Relaxed structures from a DFT study of interstitial O inside the layer in free-standing monolayer 2H-MoTe2

They can include metastable forms and reference structures, such as a clean host or a free molecule. Learned potentials proposed many of the starting structures, and made any amorphous part.

A slab (Mo36OTe72), relaxed in HSE06:
109
Lattice="21.0747 0 0 -10.5374 18.2512 0 0 0 20" pbc="T T F"
Te 3.531 2.023 8.215
Te 7.031 2.026 8.207
Te 10.531 2.026 8.207
Te 14.031 2.023 8.215
Te 0.085 2.077 8.17
Te 17.477 2.077 8.17
Te -1.756 5.065 8.181
Te 1.761 5.089 8.215
Te 5.27 5.071 8.216
Te 8.781 5.07 8.213
Te 12.293 5.071 8.216
Te 15.801 5.089 8.215
Te -3.51 8.109 8.218
Te -0.003 8.109 8.218
Te 3.514 8.119 8.207
Te 7.025 8.112 8.213
Te 10.538 8.112 8.213
Te 14.048 8.119 8.207
Te 5.264 11.149 8.207
Te 12.298 11.149 8.207
Te -5.268 11.154 8.215
Te -1.756 11.156 8.21
Te 1.755 11.154 8.215
Te 8.781 11.153 8.216
Te -7.026 14.199 8.218
Te -3.511 14.195 8.21
Te -0.002 14.195 8.21
Te 3.514 14.199 8.218
Te 7.011 14.182 8.215
Te 10.551 14.182 8.215
Te 8.781 17.139 8.169
Te -8.786 17.24 8.18
Te -5.273 17.237 8.218
Te -1.756 17.236 8.215
Te 1.76 17.237 8.218
Te 5.273 17.24 8.18
Mo 7.025 0.005 10
Mo 10.537 0.005 10
O 19.318 1.014 10
Mo 5.285 3.036 10
Mo 8.781 3.039 10
Mo 12.278 3.036 10
Mo -1.756 3.082 10
Mo 1.799 3.067 10
Mo 15.763 3.067 10
Mo -3.489 6.072 10
Mo -0.024 6.072 10
Mo 3.515 6.101 10
Mo 7.026 6.085 10
Mo 10.536 6.085 10
Mo 14.047 6.101 10
Mo -1.756 9.133 10
Mo 1.76 9.123 10
Mo 5.266 9.128 10
Mo 8.781 9.124 10
Mo 12.296 9.127 10
Mo 15.802 9.124 10
Mo -3.509 12.17 10
Mo -0.004 12.17 10
Mo 3.517 12.165 10
Mo 7.012 12.157 10
Mo 10.55 12.157 10
Mo 14.046 12.165 10
Mo -8.78 15.236 10
Mo -5.263 15.206 10
Mo -1.756 15.205 10
Mo 1.75 15.206 10
Mo 5.267 15.237 10
Mo 8.781 15.161 10
Mo -10.503 18.231 10
Mo -7.048 18.237 10
Mo 3.535 18.237 10
Mo 6.99 18.231 10
Te 3.531 2.023 11.785
Te 7.031 2.026 11.792
Te 10.531 2.026 11.792
Te 14.031 2.023 11.785
Te 0.085 2.077 11.831
Te 17.477 2.077 11.831
Te -1.756 5.065 11.82
Te 1.761 5.089 11.785
Te 5.27 5.071 11.784
Te 8.781 5.07 11.786
Te 12.293 5.071 11.784
Te 15.801 5.089 11.785
Te -3.51 8.109 11.782
Te -0.003 8.109 11.782
Te 3.514 8.119 11.792
Te 7.025 8.112 11.786
Te 10.538 8.112 11.786
Te 14.048 8.119 11.793
Te 5.264 11.149 11.793
Te 12.299 11.149 11.792
Te -5.267 11.155 11.785
Te -1.756 11.156 11.79
Te 1.755 11.154 11.784
Te 8.781 11.153 11.784
Te -7.026 14.199 11.782
Te -3.511 14.195 11.79
Te -0.002 14.195 11.79
Te 3.513 14.199 11.782
Te 7.011 14.182 11.785
Te 10.551 14.182 11.785
Te 8.781 17.139 11.831
Te -8.786 17.24 11.82
Te -5.273 17.237 11.782
Te -1.756 17.236 11.785
Te 1.76 17.237 11.782
Te 5.273 17.24 11.82

A slab (Mo36OTe72, charge -1, net moment 1 μB), relaxed in r2SCAN+rVV10:
109
Lattice="21.2375 0 0 -10.6187 18.3922 0 0 0 20" pbc="T T F"
Te 3.554 2.035 8.214
Te 7.084 2.039 8.208
Te 10.616 2.039 8.208
Te 14.146 2.034 8.213
Te 0.077 2.087 8.152
Te 17.624 2.087 8.151
Te -1.768 5.115 8.182
Te 1.771 5.125 8.211
Te 5.31 5.109 8.213
Te 8.849 5.108 8.214
Te 12.39 5.109 8.21
Te 15.931 5.125 8.211
Te -3.535 8.183 8.206
Te -0.002 8.182 8.209
Te 3.539 8.181 8.209
Te 7.079 8.176 8.215
Te 10.62 8.176 8.214
Te 14.161 8.181 8.207
Te -5.305 11.243 8.211
Te -1.769 11.246 8.206
Te 1.768 11.243 8.212
Te 5.305 11.239 8.211
Te 8.85 11.241 8.215
Te 12.394 11.24 8.209
Te -7.071 14.306 8.211
Te -3.535 14.304 8.207
Te -0.003 14.304 8.208
Te 3.533 14.305 8.212
Te 7.066 14.298 8.216
Te 10.634 14.299 8.215
Te 8.85 17.283 8.154
Te -8.843 17.368 8.185
Te -5.304 17.364 8.21
Te -1.769 17.367 8.213
Te 1.766 17.363 8.21
Te 5.305 17.367 8.185
Mo 7.082 -0.001 10.005
O 19.468 1.023 9.999
Mo -1.77 3.114 9.999
Mo 1.807 3.088 10.001
Mo 5.324 3.062 10.004
Mo 8.849 3.06 10.005
Mo 12.376 3.063 10.003
Mo 15.893 3.087 10
Mo -3.514 6.143 9.999
Mo -0.021 6.14 10
Mo 3.543 6.144 10.004
Mo 7.08 6.131 10.006
Mo 10.621 6.131 10.005
Mo 14.156 6.144 10.002
Mo -5.307 9.2 10.002
Mo -1.77 9.21 10.002
Mo 1.77 9.201 10.004
Mo 5.306 9.199 10.007
Mo 8.85 9.197 10.007
Mo 12.394 9.2 10.005
Mo -7.075 12.261 10.004
Mo -3.534 12.265 10.004
Mo -0.004 12.265 10.005
Mo 3.537 12.261 10.006
Mo 7.07 12.253 10.007
Mo 10.63 12.253 10.006
Mo -8.828 15.343 10.004
Mo -5.297 15.321 10.004
Mo -1.769 15.321 10.005
Mo 1.76 15.322 10.005
Mo 5.291 15.343 10.005
Mo 8.85 15.286 10.004
Mo -10.576 18.369 10.001
Mo -7.082 18.367 10.003
Mo -0.001 18.39 10.005
Mo 3.543 18.366 10.003
Mo 7.039 18.369 10.001
Te 3.551 2.035 11.791
Te 7.083 2.039 11.802
Te 10.617 2.04 11.8
Te 14.149 2.035 11.79
Te 0.075 2.088 11.847
Te 17.625 2.088 11.847
Te -1.769 5.114 11.816
Te 1.768 5.124 11.792
Te 5.308 5.108 11.797
Te 8.85 5.107 11.797
Te 12.392 5.108 11.796
Te 15.933 5.125 11.788
Te -3.535 8.181 11.795
Te -0.004 8.18 11.795
Te 3.537 8.179 11.801
Te 7.079 8.175 11.799
Te 10.622 8.175 11.797
Te 14.163 8.179 11.799
Te -5.305 11.241 11.796
Te -1.769 11.244 11.8
Te 1.766 11.242 11.798
Te 5.304 11.24 11.803
Te 8.851 11.242 11.799
Te 12.396 11.24 11.801
Te -7.071 14.306 11.798
Te -3.535 14.303 11.802
Te -0.003 14.303 11.802
Te 3.533 14.307 11.799
Te 7.067 14.301 11.795
Te 10.634 14.301 11.794
Te 8.85 17.287 11.849
Te -8.845 17.369 11.82
Te -5.306 17.364 11.798
Te -1.769 17.367 11.797
Te 1.768 17.365 11.799
Te 5.307 17.37 11.82

A slab (Mo36OTe72, charge -1, net moment 1 μB), relaxed in HSE06:
109
Lattice="21.0747 0 0 -10.5374 18.2512 0 0 0 20" pbc="T T F"
Te 3.525 2.018 8.219
Te 7.029 2.024 8.212
Te 10.533 2.024 8.212
Te 14.037 2.018 8.219
Te 0.066 2.066 8.17
Te 17.497 2.066 8.169
Te -1.756 5.084 8.184
Te 1.754 5.085 8.219
Te 5.267 5.069 8.219
Te 8.781 5.069 8.218
Te 12.296 5.069 8.218
Te 15.809 5.085 8.218
Te -3.509 8.121 8.215
Te -0.003 8.12 8.216
Te 3.511 8.117 8.213
Te 7.024 8.113 8.219
Te 10.539 8.113 8.218
Te 14.051 8.117 8.212
Te -5.266 11.156 8.216
Te -1.756 11.16 8.211
Te 1.753 11.156 8.217
Te 5.263 11.152 8.213
Te 8.781 11.156 8.219
Te 12.299 11.152 8.212
Te -7.016 14.195 8.216
Te -3.508 14.193 8.211
Te -0.005 14.193 8.212
Te 3.504 14.194 8.217
Te 7.011 14.19 8.22
Te 10.552 14.19 8.22
Te -8.769 17.231 8.184
Te -5.263 17.231 8.216
Te -1.756 17.234 8.217
Te 1.751 17.23 8.216
Te 5.257 17.23 8.185
Te 8.781 17.161 8.17
Mo 7.028 -0.001 10.002
Mo 10.535 -0.001 10.002
O 19.319 1.014 9.999
Mo 5.283 3.036 10.002
Mo 8.781 3.037 10.002
Mo 12.28 3.036 10.001
Mo -1.756 3.104 10
Mo 1.792 3.063 10
Mo 15.769 3.063 10
Mo -3.486 6.097 10
Mo -0.024 6.095 10.001
Mo 3.514 6.099 10.002
Mo 7.024 6.084 10.003
Mo 10.538 6.083 10.002
Mo 14.048 6.099 10.001
Mo -5.269 9.129 10.001
Mo -1.757 9.141 10.001
Mo 1.757 9.129 10.002
Mo 5.264 9.128 10.003
Mo 8.781 9.126 10.003
Mo 12.298 9.129 10.002
Mo -7.023 12.166 10.002
Mo -3.507 12.171 10.002
Mo -0.005 12.17 10.002
Mo 3.51 12.165 10.003
Mo 7.013 12.159 10.003
Mo 10.55 12.159 10.002
Mo -8.758 15.226 10.001
Mo -5.255 15.202 10.002
Mo -1.757 15.204 10.002
Mo 1.743 15.202 10.002
Mo 5.246 15.225 10.002
Mo 8.781 15.168 10.001
Mo -10.484 18.22 10
Mo -7.028 18.224 10.001
Mo 3.514 18.223 10.001
Mo 6.971 18.22 10
Te 3.524 2.018 11.783
Te 7.029 2.024 11.792
Te 10.534 2.024 11.791
Te 14.038 2.018 11.783
Te 0.065 2.066 11.83
Te 17.497 2.066 11.831
Te -1.756 5.083 11.816
Te 1.754 5.085 11.783
Te 5.266 5.068 11.785
Te 8.781 5.068 11.786
Te 12.297 5.068 11.785
Te 15.809 5.085 11.782
Te -3.509 8.12 11.787
Te -0.004 8.119 11.787
Te 3.511 8.117 11.792
Te 7.024 8.112 11.787
Te 10.539 8.112 11.786
Te 14.052 8.117 11.791
Te -5.266 11.155 11.787
Te -1.756 11.159 11.792
Te 1.753 11.155 11.788
Te 5.264 11.152 11.792
Te 8.782 11.157 11.786
Te 12.299 11.153 11.792
Te -7.017 14.195 11.787
Te -3.508 14.193 11.793
Te -0.005 14.193 11.793
Te 3.504 14.195 11.788
Te 7.011 14.191 11.784
Te 10.552 14.191 11.784
Te -8.77 17.231 11.817
Te -5.264 17.231 11.787
Te -1.756 17.234 11.787
Te 1.751 17.23 11.788
Te 5.257 17.231 11.817
Te 8.781 17.162 11.831

A slab (Mo36OTe72, charge +1, net moment 1 μB), relaxed in r2SCAN+rVV10:
109
Lattice="21.2375 0 0 -10.6187 18.3922 0 0 0 20" pbc="T T F"
Te 3.574 2.039 8.198
Te 7.092 2.045 8.199
Te 10.612 2.045 8.198
Te 14.132 2.039 8.198
Te 0.099 2.099 8.202
Te 17.608 2.099 8.201
Te -1.766 5.119 8.162
Te 1.784 5.139 8.197
Te 5.317 5.113 8.211
Te 8.851 5.112 8.203
Te 12.387 5.112 8.209
Te 15.92 5.137 8.197
Te -3.538 8.172 8.212
Te 0.003 8.173 8.212
Te 3.548 8.183 8.199
Te 7.083 8.175 8.203
Te 10.619 8.174 8.203
Te 14.155 8.182 8.198
Te -5.307 11.239 8.205
Te -1.768 11.241 8.202
Te 1.772 11.241 8.205
Te 5.307 11.233 8.199
Te 8.851 11.236 8.211
Te 12.395 11.231 8.199
Te -7.078 14.306 8.213
Te -3.536 14.304 8.202
Te 0.001 14.305 8.202
Te 3.544 14.307 8.212
Te 7.063 14.283 8.198
Te 10.642 14.282 8.198
Te 8.854 17.262 8.203
Te -8.837 17.367 8.163
Te -5.307 17.372 8.213
Te -1.767 17.37 8.205
Te 1.774 17.372 8.211
Te 5.306 17.367 8.165
Mo 7.086 0.01 10
Mo 10.619 0.009 10
O 19.474 1.023 9.999
Mo -1.766 3.137 10
Mo 1.85 3.111 10
Mo 5.329 3.058 10.001
Mo 8.852 3.068 10
Mo 12.375 3.058 9.999
Mo 15.856 3.11 10
Mo -3.515 6.11 9.999
Mo -0.018 6.111 10
Mo 3.543 6.15 10
Mo 7.086 6.135 10
Mo 10.617 6.134 10
Mo 14.159 6.148 10
Mo -1.768 9.2 9.999
Mo 1.782 9.196 10
Mo 5.314 9.197 10.001
Mo 8.851 9.191 10.001
Mo 12.388 9.195 10
Mo 15.921 9.194 10
Mo -3.536 12.262 10
Mo 0.001 12.262 10
Mo 3.547 12.255 10
Mo 7.066 12.253 10.001
Mo 10.637 12.252 10.001
Mo 14.155 12.253 10
Mo 8.853 15.238 10
Mo -5.302 15.325 10
Mo -1.768 15.325 10
Mo 1.768 15.326 10
Mo -8.854 15.356 10.001
Mo 5.321 15.356 10
Mo -10.552 18.357 10
Mo -7.104 18.384 10.001
Mo 3.571 18.385 10
Mo 7.024 18.359 10
Te 3.573 2.039 11.803
Te 7.092 2.045 11.802
Te 10.613 2.045 11.801
Te 14.132 2.039 11.801
Te 0.098 2.099 11.798
Te 17.609 2.099 11.798
Te -1.767 5.119 11.836
Te 1.783 5.139 11.803
Te 5.317 5.113 11.79
Te 8.852 5.112 11.797
Te 12.387 5.112 11.79
Te 15.92 5.138 11.802
Te -3.538 8.172 11.787
Te 0.003 8.173 11.787
Te 3.547 8.184 11.802
Te 7.083 8.175 11.798
Te 10.619 8.174 11.798
Te 14.155 8.182 11.801
Te -5.306 11.239 11.795
Te -1.768 11.241 11.797
Te 1.771 11.241 11.795
Te 5.307 11.233 11.802
Te 8.852 11.236 11.79
Te 12.395 11.231 11.802
Te -7.078 14.305 11.788
Te -3.536 14.304 11.798
Te 0.001 14.304 11.798
Te 3.544 14.307 11.788
Te 7.063 14.283 11.803
Te 10.642 14.282 11.803
Te 8.854 17.262 11.798
Te -8.837 17.366 11.838
Te -5.307 17.372 11.789
Te -1.767 17.37 11.795
Te 1.774 17.372 11.788
Te 5.306 17.367 11.835

A slab (Mo36OTe72, charge +1, net moment 1 μB), relaxed in HSE06:
109
Lattice="21.0747 0 0 -10.5374 18.2512 0 0 0 20" pbc="T T F"
Te 3.543 2.023 8.205
Te 7.036 2.029 8.203
Te 10.528 2.029 8.204
Te 14.021 2.022 8.206
Te 0.09 2.08 8.217
Te 17.475 2.079 8.217
Te -1.756 5.085 8.166
Te 1.767 5.099 8.205
Te 5.273 5.072 8.217
Te 8.783 5.072 8.209
Te 12.292 5.072 8.218
Te 15.797 5.099 8.206
Te -3.512 8.111 8.22
Te 0.001 8.111 8.22
Te 3.519 8.121 8.204
Te 7.028 8.111 8.208
Te 10.537 8.111 8.209
Te 14.045 8.121 8.204
Te 5.265 11.145 8.203
Te 12.299 11.145 8.204
Te -5.267 11.154 8.212
Te -1.755 11.157 8.208
Te 1.756 11.154 8.212
Te 8.782 11.15 8.218
Te -7.025 14.196 8.22
Te -3.509 14.195 8.208
Te -0.002 14.195 8.207
Te 3.514 14.196 8.22
Te 7.006 14.173 8.206
Te 10.558 14.173 8.205
Te 8.782 17.135 8.217
Te -8.768 17.23 8.165
Te -5.268 17.239 8.219
Te -1.755 17.237 8.212
Te 1.757 17.239 8.22
Te 5.257 17.231 8.166
Mo 7.029 0.011 9.999
Mo 10.534 0.011 10
O 19.319 1.014 10.001
Mo 5.287 3.032 9.999
Mo 8.782 3.044 9.999
Mo 12.277 3.032 10
Mo -1.755 3.124 10.001
Mo 1.833 3.086 10
Mo 15.732 3.085 10
Mo -3.488 6.065 10
Mo -0.023 6.064 10
Mo 3.514 6.104 9.999
Mo 7.03 6.087 9.999
Mo 10.534 6.087 9.999
Mo 14.051 6.104 10
Mo -1.755 9.133 10
Mo 1.767 9.124 9.999
Mo 5.271 9.126 9.999
Mo 8.782 9.121 9.999
Mo 12.293 9.126 9.999
Mo 15.797 9.124 10
Mo -3.509 12.169 10
Mo -0.001 12.17 10
Mo 3.52 12.159 9.999
Mo 7.008 12.158 9.999
Mo 10.556 12.159 9.999
Mo 14.044 12.159 10
Mo 8.782 15.122 10
Mo -8.785 15.24 10
Mo -5.261 15.207 9.999
Mo -1.755 15.207 10
Mo 1.75 15.206 10
Mo 5.274 15.24 10
Mo -10.465 18.211 10.001
Mo -7.053 18.241 9.999
Mo 3.542 18.241 10
Mo 6.955 18.21 10.001
Te 3.544 2.023 11.793
Te 7.036 2.029 11.795
Te 10.528 2.029 11.796
Te 14.021 2.022 11.794
Te 0.091 2.08 11.784
Te 17.475 2.079 11.785
Te -1.755 5.085 11.835
Te 1.768 5.099 11.794
Te 5.273 5.072 11.781
Te 8.782 5.072 11.789
Te 12.291 5.072 11.782
Te 15.797 5.099 11.794
Te -3.512 8.112 11.78
Te 0.002 8.111 11.78
Te 3.52 8.121 11.794
Te 7.028 8.111 11.789
Te 10.536 8.111 11.79
Te 14.045 8.121 11.795
Te 5.265 11.145 11.795
Te 12.299 11.145 11.795
Te -5.267 11.154 11.787
Te -1.755 11.157 11.791
Te 1.756 11.154 11.787
Te 8.782 11.15 11.781
Te -7.025 14.195 11.779
Te -3.509 14.195 11.791
Te -0.002 14.195 11.792
Te 3.513 14.195 11.779
Te 7.005 14.172 11.794
Te 10.559 14.173 11.794
Te 8.782 17.135 11.784
Te -8.767 17.23 11.834
Te -5.268 17.239 11.779
Te -1.756 17.237 11.787
Te 1.757 17.238 11.78
Te 5.256 17.23 11.835

A slab (Mo36OTe72, charge +1, net moment 1 μB), relaxed in rev-vdW-DF2:
109
Lattice="21.2289 0 0 -10.6145 18.3848 0 0 0 20" pbc="T T F"
Te -1.768 5.115 8.146
Te -8.836 17.36 8.147
Te 5.302 17.36 8.149
Te 3.569 2.038 8.183
Te 7.086 2.044 8.183
Te 10.606 2.044 8.182
Te 14.125 2.037 8.183
Te 0.095 2.097 8.185
Te 17.601 2.097 8.184
Te 1.78 5.136 8.182
Te 5.312 5.11 8.195
Te 8.846 5.109 8.188
Te 12.38 5.109 8.194
Te 15.913 5.134 8.182
Te -3.539 8.168 8.196
Te 0.001 8.169 8.196
Te 3.544 8.179 8.183
Te 7.077 8.172 8.187
Te 10.613 8.17 8.187
Te 14.147 8.178 8.183
Te -5.306 11.235 8.189
Te -1.769 11.236 8.186
Te 1.768 11.236 8.189
Te 5.303 11.228 8.183
Te 8.846 11.231 8.196
Te 12.387 11.226 8.183
Te -7.078 14.299 8.198
Te -3.537 14.298 8.187
Te -0.001 14.299 8.187
Te 3.54 14.3 8.197
Te 7.058 14.278 8.183
Te 10.635 14.277 8.183
Te 8.848 17.257 8.186
Te -5.307 17.365 8.197
Te -1.769 17.362 8.19
Te 1.771 17.365 8.196
Mo 7.081 0.009 10
Mo 10.612 0.009 10
O 19.463 1.023 9.999
Mo -1.767 3.136 10
Mo 1.846 3.108 10
Mo 5.325 3.057 10.001
Mo 8.846 3.065 10
Mo 12.368 3.057 9.999
Mo 15.849 3.107 10
Mo -3.516 6.108 9.999
Mo -0.021 6.109 10
Mo 3.54 6.147 10
Mo 7.081 6.132 10
Mo 10.61 6.131 10
Mo 14.151 6.145 10
Mo -1.769 9.196 9.999
Mo 1.779 9.192 10
Mo 5.309 9.193 10.001
Mo 8.846 9.187 10.001
Mo 12.382 9.192 10
Mo 15.912 9.191 10
Mo 3.544 12.25 10
Mo 7.062 12.248 10.001
Mo 10.63 12.247 10.001
Mo 14.147 12.248 10
Mo -3.536 12.257 10
Mo -0.002 12.257 10
Mo 8.847 15.234 10
Mo -8.852 15.35 10.001
Mo -5.303 15.319 10
Mo -1.769 15.318 10
Mo 1.766 15.32 10
Mo 5.316 15.349 10
Mo -10.55 18.349 10
Mo -7.103 18.376 10.001
Mo 3.566 18.377 10
Mo 7.018 18.351 10
Te 3.569 2.038 11.818
Te 7.087 2.044 11.818
Te 10.606 2.044 11.817
Te 14.125 2.037 11.817
Te 0.094 2.097 11.816
Te 17.601 2.096 11.815
Te 1.779 5.136 11.818
Te 5.312 5.11 11.805
Te 8.846 5.109 11.813
Te 12.38 5.109 11.805
Te 15.913 5.135 11.817
Te -3.539 8.168 11.803
Te 0.001 8.169 11.803
Te 3.543 8.18 11.818
Te 7.077 8.172 11.814
Te 10.613 8.17 11.814
Te 14.147 8.178 11.817
Te -5.306 11.235 11.81
Te -1.769 11.236 11.813
Te 1.768 11.236 11.811
Te 5.303 11.228 11.818
Te 8.846 11.231 11.806
Te 12.388 11.226 11.818
Te -7.078 14.299 11.803
Te -3.537 14.298 11.814
Te -0.001 14.299 11.813
Te 3.54 14.301 11.803
Te 7.058 14.278 11.818
Te 10.635 14.277 11.818
Te 8.848 17.257 11.815
Te -5.307 17.365 11.804
Te -1.768 17.362 11.81
Te 1.771 17.365 11.804
Te -1.768 5.115 11.853
Te -8.836 17.36 11.854
Te 5.302 17.36 11.851

A slab (Mo36OTe72), relaxed in rev-vdW-DF2:
109
Lattice="21.2289 0 0 -10.6145 18.3848 0 0 0 20" pbc="T T F"
Te 0.089 2.092 8.136
Te 17.601 2.093 8.135
Te 8.845 17.26 8.138
Te 3.557 2.037 8.192
Te 7.082 2.04 8.185
Te 10.608 2.04 8.184
Te 14.133 2.037 8.191
Te -1.769 5.097 8.159
Te 1.775 5.125 8.19
Te 5.309 5.107 8.19
Te 8.845 5.106 8.189
Te 12.381 5.108 8.188
Te 15.916 5.125 8.189
Te -3.536 8.169 8.189
Te -0.003 8.169 8.19
Te 3.54 8.177 8.184
Te 7.076 8.171 8.19
Te 10.614 8.172 8.189
Te 14.151 8.178 8.183
Te -5.306 11.238 8.19
Te -1.769 11.238 8.185
Te 1.768 11.237 8.191
Te 5.303 11.232 8.186
Te 8.845 11.233 8.193
Te 12.388 11.232 8.186
Te -7.078 14.304 8.195
Te -3.538 14.3 8.187
Te -0.001 14.3 8.187
Te 3.539 14.303 8.195
Te 7.063 14.285 8.195
Te 10.627 14.286 8.194
Te -8.854 17.367 8.164
Te -5.312 17.362 8.195
Te -1.77 17.362 8.192
Te 1.772 17.362 8.193
Te 5.315 17.367 8.163
Mo 7.075 0.004 10
Mo 10.615 0.003 9.999
O 19.459 1.022 10.001
Mo -1.771 3.093 9.998
Mo 1.808 3.087 9.998
Mo 5.323 3.061 9.999
Mo 8.845 3.061 9.999
Mo 12.367 3.062 9.998
Mo 15.882 3.087 9.997
Mo -3.517 6.119 9.995
Mo -0.021 6.118 9.996
Mo 3.543 6.143 9.998
Mo 7.077 6.129 9.999
Mo 10.614 6.129 9.998
Mo 14.147 6.143 9.996
Mo -1.77 9.198 9.996
Mo 1.772 9.191 9.998
Mo 5.305 9.193 9.999
Mo 8.845 9.19 10
Mo 12.385 9.194 9.999
Mo 15.919 9.191 9.997
Mo 7.066 12.244 10.002
Mo 10.624 12.245 10.002
Mo -3.535 12.259 9.998
Mo -0.003 12.259 9.998
Mo 3.541 12.255 10
Mo 14.15 12.255 10
Mo -8.845 15.344 10.002
Mo -5.303 15.319 10.001
Mo -1.77 15.317 10
Mo 1.764 15.319 10
Mo 5.306 15.344 10.001
Mo 8.845 15.274 10.002
Mo -10.591 18.369 10.001
Mo -7.097 18.372 10.001
Mo 3.557 18.372 9.999
Mo 7.05 18.37 10
Te 3.556 2.039 11.807
Te 7.082 2.041 11.814
Te 10.609 2.041 11.813
Te 14.133 2.039 11.805
Te -1.77 5.099 11.834
Te 1.773 5.126 11.805
Te 5.308 5.108 11.807
Te 8.845 5.107 11.808
Te 12.382 5.109 11.806
Te 15.916 5.127 11.804
Te -3.535 8.168 11.802
Te -0.004 8.168 11.802
Te 3.538 8.177 11.813
Te 7.076 8.17 11.809
Te 10.615 8.17 11.808
Te 14.152 8.177 11.811
Te -5.305 11.235 11.806
Te -1.769 11.236 11.81
Te 1.766 11.235 11.807
Te 5.301 11.23 11.815
Te 8.845 11.232 11.809
Te 12.389 11.23 11.815
Te -7.077 14.302 11.807
Te -3.537 14.298 11.812
Te -0.001 14.298 11.812
Te 3.538 14.302 11.807
Te 7.062 14.284 11.809
Te 10.627 14.285 11.81
Te -8.854 17.368 11.839
Te -5.311 17.363 11.807
Te -1.769 17.362 11.807
Te 1.772 17.363 11.806
Te 5.314 17.369 11.838
Te 0.088 2.095 11.862
Te 17.601 2.095 11.862
Te 8.844 17.261 11.865

A slab (Mo36OTe72, charge -1, net moment 1 μB), relaxed in rev-vdW-DF2:
109
Lattice="21.2289 0 0 -10.6145 18.3848 0 0 0 20" pbc="T T F"
Te 0.072 2.084 8.138
Te 17.619 2.083 8.136
Te 8.845 17.28 8.14
Te 3.549 2.034 8.197
Te 7.079 2.038 8.19
Te 10.611 2.038 8.19
Te 14.141 2.033 8.196
Te -1.769 5.113 8.163
Te 1.768 5.121 8.195
Te 5.306 5.106 8.194
Te 8.845 5.105 8.195
Te 12.384 5.106 8.191
Te 15.924 5.121 8.195
Te -3.534 8.178 8.189
Te -0.003 8.178 8.192
Te 3.536 8.176 8.191
Te 7.075 8.172 8.196
Te 10.615 8.172 8.195
Te 14.154 8.176 8.189
Te -5.304 11.238 8.193
Te -1.769 11.241 8.189
Te 1.766 11.238 8.194
Te 5.302 11.235 8.193
Te 8.845 11.237 8.195
Te 12.388 11.236 8.19
Te -7.07 14.3 8.193
Te -3.535 14.298 8.189
Te -0.004 14.298 8.191
Te 3.531 14.3 8.195
Te 7.063 14.294 8.2
Te 10.627 14.294 8.199
Te -8.841 17.36 8.167
Te -5.304 17.357 8.193
Te -1.769 17.359 8.195
Te 1.765 17.356 8.193
Te 5.302 17.36 8.167
O 19.459 1.021 10
Mo -1.77 3.117 9.999
Mo 1.802 3.084 10
Mo 5.32 3.061 10.001
Mo 8.845 3.059 10.002
Mo 12.371 3.062 10
Mo 15.889 3.083 9.999
Mo -3.513 6.139 9.998
Mo -0.023 6.136 9.999
Mo 3.541 6.14 10.001
Mo 7.075 6.128 10.002
Mo 10.616 6.128 10.001
Mo 14.148 6.14 9.999
Mo -5.306 9.196 9.999
Mo -1.77 9.206 10
Mo 1.768 9.196 10.002
Mo 5.303 9.195 10.003
Mo 8.845 9.193 10.003
Mo 12.388 9.195 10.001
Mo 7.068 12.248 10.004
Mo 10.623 12.248 10.003
Mo -7.073 12.256 10.002
Mo -3.534 12.26 10.001
Mo -0.005 12.259 10.002
Mo 3.534 12.256 10.004
Mo -8.827 15.337 10.003
Mo -5.296 15.314 10.002
Mo -1.77 15.315 10.003
Mo 1.758 15.315 10.003
Mo 5.288 15.337 10.004
Mo 8.846 15.283 10.003
Mo -10.57 18.359 10.001
Mo -7.081 18.359 10.002
Mo -3.537 18.383 10.002
Mo -0.002 18.382 10.002
Mo 3.542 18.358 10.002
Mo 7.031 18.359 10.001
Te 3.548 2.035 11.805
Te 7.079 2.039 11.814
Te 10.612 2.039 11.812
Te 14.142 2.035 11.804
Te -1.769 5.113 11.833
Te 1.766 5.121 11.805
Te 5.305 5.106 11.81
Te 8.846 5.105 11.808
Te 12.386 5.106 11.809
Te 15.925 5.121 11.802
Te -3.535 8.177 11.809
Te -0.005 8.176 11.808
Te 3.535 8.175 11.813
Te 7.075 8.171 11.81
Te 10.617 8.171 11.808
Te 14.156 8.175 11.811
Te -5.304 11.236 11.809
Te -1.77 11.239 11.814
Te 1.764 11.237 11.811
Te 5.301 11.235 11.815
Te 8.846 11.236 11.812
Te 12.389 11.234 11.814
Te -7.07 14.3 11.811
Te -3.535 14.297 11.815
Te -0.004 14.297 11.815
Te 3.531 14.3 11.813
Te 7.064 14.295 11.808
Te 10.627 14.294 11.808
Te -8.842 17.362 11.837
Te -5.305 17.357 11.811
Te -1.769 17.359 11.81
Te 1.766 17.358 11.812
Te 5.303 17.362 11.837
Te 0.071 2.085 11.861
Te 17.619 2.085 11.862
Te 8.845 17.282 11.864
